Relaxed structures from a DFT study of Ti(CH3CH(CH3)O)2 adsorbed on Si-terminated C54-TiSi2(111)

They can include metastable forms and reference structures, such as a clean host or a free molecule. Learned potentials proposed many of the starting structures, and made any amorphous part.

A slab (C6H14O2Si48Ti25), relaxed in rev-vdW-DF2 with the first 30 atoms held:
95
Lattice="11.8869 0 0 -3.2621 11.4608 0 0 0 25" pbc="T T F"
Si 0.07 2.651 6
Si 6.014 2.651 6
Si 2.945 6.471 6
Si 8.889 6.471 6
Si -0.123 10.292 6
Si 5.82 10.292 6
Si 3.042 1.896 6.934
Si 8.986 1.896 6.934
Si -0.026 5.716 6.934
Si 5.917 5.716 6.934
Si 2.849 9.536 6.934
Si 8.792 9.536 6.934
Ti 5.072 0.384 7.256
Ti 11.016 0.384 7.256
Ti 2.004 4.204 7.256
Ti 7.947 4.204 7.256
Ti -1.065 8.024 7.256
Ti 4.879 8.024 7.256
Ti -0.968 3.448 8.19
Ti 4.975 3.448 8.19
Ti 1.907 7.269 8.19
Ti 7.85 7.269 8.19
Ti -1.162 11.089 8.19
Ti 4.782 11.089 8.19
Si 1.062 1.936 8.512
Si 7.005 1.936 8.512
Si 3.937 5.757 8.512
Si 9.88 5.757 8.512
Si 0.868 9.577 8.512
Si 6.812 9.577 8.512
Si 0.915 5.023 9.449
Si 3.991 1.217 9.452
Si 9.931 1.205 9.466
Si 6.873 5.026 9.464
Si -2.137 8.849 9.462
Si 3.825 8.858 9.459
Si 8.862 3.448 9.745
Si 2.92 3.456 9.73
Si -0.146 7.275 9.736
Si 5.807 7.263 9.736
Si 2.727 11.098 9.742
Si 8.668 11.095 9.716
Si -0.058 2.697 10.547
Si 5.889 2.7 10.549
Si 2.809 6.505 10.546
Si 8.77 6.518 10.543
Si 5.713 10.333 10.494
Si -0.245 10.347 10.578
Ti 1.991 1.196 11.127
Ti -1.073 5.01 11.138
Ti 4.863 5.014 11.15
Ti 1.822 8.832 11.066
Ti 7.744 8.819 11.129
Ti 7.916 1.158 11.178
Ti 4.901 0.444 11.878
Ti 10.892 0.453 11.884
Ti 1.859 4.268 11.892
Ti 7.798 4.269 11.906
Ti -1.193 8.085 11.913
Ti 4.733 8.095 11.873
Si -2.295 10.386 12.243
Si 9.747 2.747 12.272
Si 3.809 2.755 12.268
Si 0.774 6.586 12.254
Si 6.677 6.572 12.277
Si 3.512 10.308 12.605
Si 5.926 10.266 12.82
Si 0.201 2.63 12.915
Si 6.142 2.6 12.912
Si 9.015 6.436 12.902
Si 3.097 6.424 12.952
Si 0.012 10.195 12.987
Ti 1.764 8.522 13.959
O 3.096 9.957 14.369
H 7.469 0.025 15.172
H -0.552 5.82 15.256
H 5.05 0.562 15.458
O 1.252 7.823 15.512
C 3.513 10.71 15.548
H 1.874 5.206 15.744
H -1.275 7.256 16.028
H 5.106 9.301 15.967
C -0.583 6.417 16.181
C 2.297 11.366 16.179
C 0.812 6.923 16.525
C 4.251 9.764 16.48
H 1.583 10.602 16.524
C 1.827 5.796 16.672
H 3.574 8.968 16.826
H 2.829 6.196 16.885
H 5.868 0.512 17.043
H -0.968 5.783 16.994
H 4.623 10.313 17.357
H 1.535 5.127 17.495
H 0.771 7.51 17.463

A slab (C6H14O2Si48Ti25), relaxed in rev-vdW-DF2 with the first 30 atoms held:
95
Lattice="11.8869 0 0 -3.2621 11.4608 0 0 0 25" pbc="T T F"
Si 0.07 2.651 6
Si 6.014 2.651 6
Si 2.945 6.471 6
Si 8.889 6.471 6
Si -0.123 10.292 6
Si 5.82 10.292 6
Si 3.042 1.896 6.934
Si 8.986 1.896 6.934
Si -0.026 5.716 6.934
Si 5.917 5.716 6.934
Si 2.849 9.536 6.934
Si 8.792 9.536 6.934
Ti 5.072 0.384 7.256
Ti 11.016 0.384 7.256
Ti 2.004 4.204 7.256
Ti 7.947 4.204 7.256
Ti -1.065 8.024 7.256
Ti 4.879 8.024 7.256
Ti -0.968 3.448 8.19
Ti 4.975 3.448 8.19
Ti 1.907 7.269 8.19
Ti 7.85 7.269 8.19
Ti -1.162 11.089 8.19
Ti 4.782 11.089 8.19
Si 1.062 1.936 8.512
Si 7.005 1.936 8.512
Si 3.937 5.757 8.512
Si 9.88 5.757 8.512
Si 0.868 9.577 8.512
Si 6.812 9.577 8.512
Si 3.984 1.204 9.45
Si 9.941 1.206 9.464
Si 0.93 5.028 9.462
Si 6.894 5.038 9.459
Si -2.151 8.846 9.465
Si 3.798 8.857 9.453
Si 8.875 3.443 9.735
Si 2.922 3.453 9.737
Si -0.151 7.275 9.717
Si 5.796 7.277 9.741
Si 2.727 11.096 9.732
Si 8.668 11.089 9.745
Si -0.048 2.698 10.544
Si 5.879 2.684 10.55
Si 8.782 6.514 10.495
Si -0.251 10.336 10.545
Si 5.695 10.341 10.548
Si 2.821 6.524 10.569
Ti 1.996 1.189 11.136
Ti -1.076 4.998 11.127
Ti 4.888 5.012 11.066
Ti 1.798 8.834 11.133
Ti 7.932 1.194 11.151
Ti 7.721 8.799 11.178
Ti 4.928 0.451 11.892
Ti 10.866 0.45 11.906
Ti 1.872 4.268 11.91
Ti 7.803 4.275 11.873
Ti -1.194 8.096 11.884
Ti 4.711 8.086 11.876
Si 0.757 6.564 12.247
Si 3.834 2.767 12.256
Si 9.747 2.753 12.277
Si -2.337 10.389 12.273
Si 3.614 10.397 12.269
Si 6.582 6.488 12.599
Si 8.995 6.443 12.822
Si 0.2 2.611 12.904
Si 5.948 10.242 12.911
Si 0.003 10.274 12.912
Si 6.147 2.62 12.963
Si 3.062 6.4 12.974
Ti 4.794 4.736 13.951
O 6.157 6.137 14.365
H 2.706 1.856 15.141
H 7.316 7.621 15.181
H 4.915 8.245 15.444
H 1.448 4.061 15.525
O 4.136 4.127 15.485
C 6.591 6.872 15.549
H 4.217 1.539 16.036
H 8.128 5.406 15.979
C 3.217 1.991 16.107
C 5.395 7.572 16.169
C 3.314 3.472 16.449
C 1.957 4.162 16.497
C 7.283 5.895 16.484
H 4.652 6.835 16.51
H 2.07 5.233 16.72
H 6.575 5.12 16.817
H 2.645 1.459 16.882
H 5.719 8.17 17.035
H 1.326 3.706 17.273
H 3.826 3.593 17.424
H 7.663 6.426 17.369

A slab (C6H14O2Si48Ti25), relaxed in rev-vdW-DF2 with the first 30 atoms held:
95
Lattice="11.8869 0 0 -3.2621 11.4608 0 0 0 25" pbc="T T F"
Si 0.07 2.651 6
Si 6.014 2.651 6
Si 2.945 6.471 6
Si 8.889 6.471 6
Si -0.123 10.292 6
Si 5.82 10.292 6
Si 3.042 1.896 6.934
Si 8.986 1.896 6.934
Si -0.026 5.716 6.934
Si 5.917 5.716 6.934
Si 2.849 9.536 6.934
Si 8.792 9.536 6.934
Ti 5.072 0.384 7.256
Ti 11.016 0.384 7.256
Ti 2.004 4.204 7.256
Ti 7.947 4.204 7.256
Ti -1.065 8.024 7.256
Ti 4.879 8.024 7.256
Ti -0.968 3.448 8.19
Ti 4.975 3.448 8.19
Ti 1.907 7.269 8.19
Ti 7.85 7.269 8.19
Ti -1.162 11.089 8.19
Ti 4.782 11.089 8.19
Si 1.062 1.936 8.512
Si 7.005 1.936 8.512
Si 3.937 5.757 8.512
Si 9.88 5.757 8.512
Si 0.868 9.577 8.512
Si 6.812 9.577 8.512
Si 3.984 1.204 9.449
Si 9.941 1.207 9.464
Si 0.929 5.027 9.461
Si 6.895 5.038 9.46
Si -2.151 8.846 9.465
Si 3.799 8.857 9.454
Si 8.875 3.443 9.735
Si 2.921 3.454 9.736
Si -0.151 7.275 9.717
Si 5.798 7.276 9.742
Si 2.727 11.096 9.732
Si 8.668 11.089 9.745
Si -0.047 2.698 10.55
Si 8.782 6.514 10.496
Si -0.251 10.336 10.545
Si 5.696 10.342 10.548
Si 5.88 2.685 10.55
Si 2.821 6.523 10.567
Ti 1.996 1.189 11.137
Ti -1.076 4.998 11.127
Ti 4.888 5.011 11.069
Ti 1.798 8.833 11.133
Ti 7.933 1.195 11.151
Ti 7.721 8.799 11.178
Ti 4.929 0.451 11.891
Ti 10.868 0.451 11.906
Ti 1.871 4.268 11.911
Ti 7.804 4.275 11.874
Ti -1.195 8.096 11.884
Ti 4.713 8.087 11.875
Si 3.838 2.768 12.247
Si 0.756 6.564 12.244
Si 9.752 2.754 12.274
Si -2.336 10.389 12.273
Si 3.614 10.397 12.269
Si 6.582 6.488 12.602
Si 8.995 6.444 12.823
Si 0.206 2.612 12.914
Si 5.948 10.246 12.91
Si 0.005 10.271 12.911
Si 6.15 2.618 12.965
Si 3.06 6.404 12.971
Ti 4.794 4.739 13.944
O 6.159 6.131 14.375
H 3.334 1.532 15.124
H 7.26 7.675 15.163
O 4.049 4.087 15.421
H 4.84 8.239 15.38
C 6.552 6.915 15.543
H 2.114 3.582 15.813
H 8.124 5.508 16.038
C 5.328 7.598 16.128
C 3.407 1.89 16.161
C 3.117 3.381 16.238
H 4.42 1.676 16.534
C 7.258 5.987 16.516
H 4.6 6.85 16.479
H 2.682 1.33 16.77
H 6.568 5.202 16.863
H 5.624 8.226 16.983
H 7.609 6.554 17.391
C 3.193 3.934 17.655
H 2.989 5.014 17.662
H 4.194 3.761 18.078
H 2.452 3.437 18.297

A slab (C6H14O2Si48Ti25), relaxed in rev-vdW-DF2 with the first 30 atoms held:
95
Lattice="11.8869 0 0 -3.2621 11.4608 0 0 0 25" pbc="T T F"
Si 0.07 2.651 6
Si 6.014 2.651 6
Si 2.945 6.471 6
Si 8.889 6.471 6
Si -0.123 10.292 6
Si 5.82 10.292 6
Si 3.042 1.896 6.934
Si 8.986 1.896 6.934
Si -0.026 5.716 6.934
Si 5.917 5.716 6.934
Si 2.849 9.536 6.934
Si 8.792 9.536 6.934
Ti 5.072 0.384 7.256
Ti 11.016 0.384 7.256
Ti 2.004 4.204 7.256
Ti 7.947 4.204 7.256
Ti -1.065 8.024 7.256
Ti 4.879 8.024 7.256
Ti -0.968 3.448 8.19
Ti 4.975 3.448 8.19
Ti 1.907 7.269 8.19
Ti 7.85 7.269 8.19
Ti -1.162 11.089 8.19
Ti 4.782 11.089 8.19
Si 1.062 1.936 8.512
Si 7.005 1.936 8.512
Si 3.937 5.757 8.512
Si 9.88 5.757 8.512
Si 0.868 9.577 8.512
Si 6.812 9.577 8.512
Si 0.915 5.023 9.449
Si 3.991 1.217 9.452
Si 9.931 1.205 9.466
Si 6.872 5.027 9.464
Si -2.137 8.85 9.462
Si 3.825 8.858 9.459
Si 8.862 3.448 9.745
Si 2.92 3.457 9.73
Si -0.147 7.275 9.736
Si 5.807 7.263 9.736
Si 2.727 11.098 9.742
Si 8.668 11.095 9.716
Si -0.058 2.697 10.547
Si 5.89 2.7 10.549
Si 2.808 6.505 10.546
Si 8.77 6.519 10.542
Si 5.713 10.333 10.494
Si -0.245 10.348 10.577
Ti 1.991 1.196 11.128
Ti -1.073 5.01 11.137
Ti 4.863 5.015 11.15
Ti 1.822 8.833 11.067
Ti 7.744 8.82 11.129
Ti 7.916 1.159 11.178
Ti 4.901 0.444 11.878
Ti 10.891 0.454 11.884
Ti 1.86 4.269 11.893
Ti 7.798 4.27 11.906
Ti -1.193 8.086 11.911
Ti 4.732 8.096 11.873
Si -2.296 10.387 12.244
Si 9.747 2.748 12.272
Si 3.81 2.756 12.267
Si 0.773 6.586 12.254
Si 6.677 6.573 12.278
Si 3.513 10.309 12.607
Si 5.926 10.267 12.82
Si 0.201 2.631 12.915
Si 6.143 2.599 12.913
Si 9.015 6.437 12.902
Si 3.096 6.426 12.953
Si 0.011 10.197 12.987
Ti 1.76 8.522 13.959
O 3.092 9.957 14.37
H 7.48 0.007 15.181
H -0.601 5.86 15.247
H 5.066 0.542 15.511
O 1.244 7.827 15.511
C 3.529 10.688 15.555
H 1.813 5.198 15.707
H 5.122 9.265 15.925
H -1.29 7.306 16.032
C -0.615 6.45 16.176
C 2.323 11.334 16.214
C 0.791 6.924 16.518
C 4.278 9.724 16.46
C 1.784 5.776 16.644
H 1.614 10.564 16.556
H 3.603 8.926 16.806
H 2.795 6.152 16.854
H -1.012 5.819 16.986
H 5.906 0.465 17.084
H 4.668 10.258 17.339
H 1.483 5.101 17.459
H 0.768 7.501 17.463

A slab (C6H14O2Si48Ti25), relaxed in rev-vdW-DF2 with the first 30 atoms held:
95
Lattice="11.8869 0 0 -3.2621 11.4608 0 0 0 25" pbc="T T F"
Si 0.07 2.651 6
Si 6.014 2.651 6
Si 2.945 6.471 6
Si 8.889 6.471 6
Si -0.123 10.292 6
Si 5.82 10.292 6
Si 3.042 1.896 6.934
Si 8.986 1.896 6.934
Si -0.026 5.716 6.934
Si 5.917 5.716 6.934
Si 2.849 9.536 6.934
Si 8.792 9.536 6.934
Ti 5.072 0.384 7.256
Ti 11.016 0.384 7.256
Ti 2.004 4.204 7.256
Ti 7.947 4.204 7.256
Ti -1.065 8.024 7.256
Ti 4.879 8.024 7.256
Ti -0.968 3.448 8.19
Ti 4.975 3.448 8.19
Ti 1.907 7.269 8.19
Ti 7.85 7.269 8.19
Ti -1.162 11.089 8.19
Ti 4.782 11.089 8.19
Si 1.062 1.936 8.512
Si 7.005 1.936 8.512
Si 3.937 5.757 8.512
Si 9.88 5.757 8.512
Si 0.868 9.577 8.512
Si 6.812 9.577 8.512
Si 0.928 5.022 9.447
Si 3.999 1.204 9.458
Si 9.942 1.2 9.464
Si 6.885 5.035 9.463
Si -2.134 8.847 9.463
Si 3.802 8.848 9.459
Si 2.916 3.44 9.709
Si 8.884 3.442 9.743
Si -0.143 7.275 9.721
Si 5.78 7.266 9.745
Si 2.728 11.097 9.732
Si 8.68 11.092 9.742
Si -0.052 2.689 10.546
Si 8.764 6.501 10.516
Si -0.244 10.353 10.548
Si 5.898 2.704 10.565
Si 2.792 6.544 10.561
Si 5.704 10.333 10.551
Ti 2.005 1.194 11.142
Ti -1.062 5.004 11.14
Ti 4.833 5 11.06
Ti 1.789 8.838 11.092
Ti 7.938 1.185 11.156
Ti 7.76 8.812 11.155
Ti 10.886 0.435 11.908
Ti 4.951 0.457 11.912
Ti 1.867 4.246 11.856
Ti 7.824 4.274 11.879
Ti 4.706 8.031 11.943
Ti -1.145 8.087 11.889
Si 3.888 2.787 12.245
Si 9.757 2.73 12.277
Si 0.878 6.57 12.264
Si -2.296 10.384 12.26
Si 3.628 10.368 12.251
Si 6.705 6.586 12.359
Si 9.088 6.431 12.845
Si 0.207 2.615 12.909
Si 5.957 10.222 12.911
Si 0.051 10.252 12.913
Si 6.204 2.587 12.986
Si 3.193 6.258 13.029
Ti 5.548 4.968 13.95
O 3.705 5.52 14.613
H 9.119 4.555 15.249
H 2.869 8.023 15.449
O 6.464 5.069 15.471
H 1.193 6.069 15.544
H 8.334 6.997 15.649
H 4.578 7.729 15.868
H 1.765 4.451 16.034
C 3.321 5.96 15.96
H 8.274 3.228 16.085
C 3.541 7.456 16.112
C 8.622 4.266 16.189
C 1.885 5.529 16.21
C 7.455 5.2 16.485
H 4.004 5.412 16.63
C 7.871 6.663 16.59
H 7.001 7.303 16.794
H 9.36 4.311 17.003
H 3.334 7.757 17.15
H 1.606 5.751 17.251
H 6.972 4.889 17.432
H 8.6 6.794 17.403
